Relaxed point defects in Sr2TaO4 (I4/mmm)

Each is one defect in a periodic cell, named by the atoms that it adds and removes. Nearby atoms may have rearranged, and its site needn't be the most stable one. Unless it was free, the lattice is the bulk crystal's, which may come from another functional.

One O vacancy (O39Sr20Ta10, net moment 1.7 μB), relaxed in r2SCAN:
69
Lattice="-4.0049 8.0098 0 8.0098 4.0049 0 -4.0049 0 -12.7093" pbc="T T T"
Ta -3.995 0.608 -12.708
O -1.996 3.852 -12.706
Ta -3.998 8 -12.707
O -5.983 8.181 -12.705
O -3.84 10.026 -12.693
O 0.063 9.975 -12.702
Sr -2.176 5.854 -10.904
Sr -5.996 5.993 -10.94
Sr -1.818 10.166 -10.915
Sr -1.884 1.99 -10.781
Sr 1.889 6.023 -10.772
O -3.999 3.916 -10.666
O -0.001 4.022 -10.682
O 3.983 4.111 -10.662
O -4.03 7.969 -10.681
O 0.026 8.022 -10.688
O -1.959 10.05 -8.456
O -2.054 2.035 -8.368
O -2.015 5.952 -8.428
O 2.003 9.98 -8.431
Sr -4.031 3.976 -8.257
Sr 4.014 4.039 -8.261
O 2.011 6.038 -8.341
Sr -0.014 4.033 -8.218
Sr -3.977 7.968 -8.244
Sr 0.004 8.018 -8.247
Ta -2.002 2.002 -6.355
O 0.005 2.002 -6.424
O 2.002 4.005 -6.355
O -4.005 6.007 -6.355
O -6.003 8.01 -6.393
O -1.996 8.007 -6.414
Ta -1.994 10.015 -6.404
O 0.003 10.011 -6.367
Ta 2.009 10.014 -6.36
O -2.006 4.005 -6.316
Ta -2.009 6.005 -6.35
O -0.003 6.008 -6.342
Ta 1.994 6.005 -6.305
O 4 6.008 -6.285
O 1.996 8.013 -6.296
Sr 4.019 3.977 -4.491
Sr -3.978 8.039 -4.452
Sr -0.004 8.002 -4.463
Sr 3.977 8.052 -4.465
O 1.994 1.972 -4.368
Sr -0.009 3.971 -4.448
O -1.95 1.97 -4.341
O -2.003 6.04 -4.278
O 1.959 5.97 -4.253
O 2.015 10.068 -4.282
O 0.022 3.899 -2.047
O 4.006 3.988 -2.028
O -0.026 7.997 -2.021
O -4.011 8.099 -2.043
O 4.03 8.051 -2.029
Sr 2.116 1.986 -1.938
Sr 5.889 6.02 -1.929
Sr 1.818 5.853 -1.794
Sr -2.013 6.022 -1.77
Sr 2.176 10.166 -1.805
Ta -0.01 3.397 -0.002
Ta 4.005 4.005 0
O 6.001 4.158 -0.003
O -0.063 6.045 -0.007
O 3.84 5.994 -0.017
O 5.983 7.839 -0.004
O 2.002 8.01 0
Ta 3.998 8.02 -0.003
